Relaxed structures from a DFT study of one Hf atom on free-standing monolayer 1H-MoS2 with three empty S columns about one ring

They can include metastable forms and reference structures, such as a clean host or a free molecule. Learned potentials proposed many of the starting structures, and made any amorphous part.

A slab (HfMo27S48, net moment 2 μB), relaxed in r2SCAN+rVV10:
76
Lattice="14.2758 8.2421 0 -14.2758 8.2421 0 0 0 17" pbc="T T F"
S -3.15 3.742 6.833
S 9.46 9.1 6.833
S 0.048 3.387 6.929
S -6.392 3.691 6.942
S -11.395 6.579 6.936
S -2.906 14.752 6.931
S 3.14 3.574 7.02
S 6.364 3.679 7.019
S -1.555 6.342 7.004
S 1.586 6.322 7.028
S 4.76 6.391 7.012
S 8.007 6.418 7.005
S -8.024 6.465 6.993
S -4.782 6.454 6.97
S -0.004 9.135 7.019
S 3.137 9.144 7.007
S -9.619 9.18 6.988
S -6.35 9.197 7.008
S -3.154 9.168 7.012
S 6.296 9.157 6.97
S -4.681 11.951 7.028
S -1.525 11.979 7.021
S 1.517 11.983 6.988
S 4.666 11.96 6.992
Mo -3.284 1.896 8.289
Mo 0.337 1.57 8.418
Mo -1.189 15.408 8.423
Mo -1.554 4.415 8.482
Mo -7.988 4.613 8.515
Mo -4.761 4.588 8.471
Mo -6.383 7.348 8.538
Mo -3.165 7.3 8.542
Mo 6.372 7.334 8.542
Mo -9.657 7.38 8.543
Mo 9.676 7.381 8.483
Mo -11.225 9.995 8.538
Mo 4.722 10.096 8.538
Mo 7.922 10.072 8.47
Mo 3.056 12.916 8.543
Mo 0.007 12.965 8.539
Mo 1.441 15.649 8.536
Mo 1.546 4.448 8.562
Mo 4.758 4.558 8.568
Mo 0.009 7.272 8.563
Mo 3.165 7.294 8.57
Mo -7.957 10.088 8.558
Mo -4.734 10.097 8.57
Mo -1.568 10.085 8.568
Mo 1.561 10.09 8.558
Mo -6.293 12.841 8.563
Mo -3.078 12.923 8.563
S -3.15 3.559 10.005
S -6.361 3.673 10.024
S 9.618 9.192 10.005
S -0.021 3.197 10.115
S 3.131 3.551 10.101
S 6.368 3.675 10.111
S -1.575 6.277 10.061
S 1.573 6.318 10.113
S -8.018 6.443 10.07
S -4.777 6.388 10.068
S 4.783 6.403 10.113
S 8.053 6.469 10.061
S -11.36 6.559 10.139
S 11.498 6.663 10.117
S -3.154 9.141 10.113
S 0.002 9.132 10.111
S -9.63 9.171 10.098
S -6.358 9.171 10.105
S 3.155 9.164 10.105
S 6.356 9.186 10.068
S -4.684 11.964 10.113
S -1.51 11.997 10.102
S 1.52 11.996 10.099
S 4.687 11.964 10.07
Hf -1.724 1.001 10.167

A slab (HfMo27S48, net moment 2 μB), relaxed in r2SCAN+rVV10:
76
Lattice="14.2758 8.2421 0 -14.2758 8.2421 0 0 0 17" pbc="T T F"
S -1.668 11.884 6.834
S 1.665 11.887 6.834
S -0.001 3.327 6.938
S -11.326 6.595 6.934
S 11.315 6.59 6.928
S -0.002 9.103 6.944
S -3.141 3.565 6.99
S 3.139 3.566 6.989
S -1.588 6.304 6.995
S 1.584 6.304 6.994
S -4.791 6.388 7.01
S 4.787 6.388 7.009
S -8.011 6.456 7.03
S 8.006 6.456 7.029
S -3.2 9.116 6.972
S 3.197 9.117 6.971
S -9.612 9.175 7.022
S -6.363 9.17 7.014
S 6.36 9.171 7.013
S 9.61 9.176 7.022
S -7.91 11.915 7.02
S 7.907 11.915 7.021
S -4.717 11.967 7.005
S 4.713 11.969 7.006
Mo -0.002 12.692 8.289
Mo 12.746 7.748 8.415
Mo -12.751 7.754 8.429
Mo 0.008 1.666 8.538
Mo -3.043 1.765 8.539
Mo 3.044 1.768 8.541
Mo -1.564 4.431 8.545
Mo 1.561 4.432 8.545
Mo -3.173 7.284 8.54
Mo -0.002 7.261 8.517
Mo 3.17 7.284 8.54
Mo -4.74 10.094 8.544
Mo -1.594 10.068 8.472
Mo 1.591 10.068 8.472
Mo 4.737 10.095 8.544
Mo -3.048 12.931 8.482
Mo 3.045 12.933 8.484
Mo -4.759 4.55 8.56
Mo -7.976 4.615 8.565
Mo 4.756 4.551 8.559
Mo 7.972 4.615 8.564
Mo -6.379 7.337 8.572
Mo 6.375 7.338 8.572
Mo -9.654 7.359 8.565
Mo 9.649 7.358 8.563
Mo -7.951 10.085 8.57
Mo 7.948 10.085 8.569
S -0.001 9.14 10.026
S -1.508 11.978 10.006
S 1.505 11.978 10.005
S 0 3.368 10.14
S -3.128 3.56 10.1
S 3.126 3.562 10.101
S -6.368 3.678 10.113
S 6.365 3.679 10.113
S -1.572 6.32 10.072
S 1.57 6.321 10.072
S -8.021 6.447 10.115
S -4.764 6.393 10.107
S 4.761 6.394 10.107
S 8.017 6.447 10.114
S -9.635 9.18 10.104
S -6.34 9.184 10.115
S -3.144 9.154 10.07
S 3.141 9.155 10.07
S 6.338 9.184 10.114
S 9.634 9.179 10.102
S -4.649 11.983 10.062
S 4.646 11.983 10.063
S -2.759 14.87 10.114
S 2.754 14.868 10.121
Hf -0.015 14.49 10.166
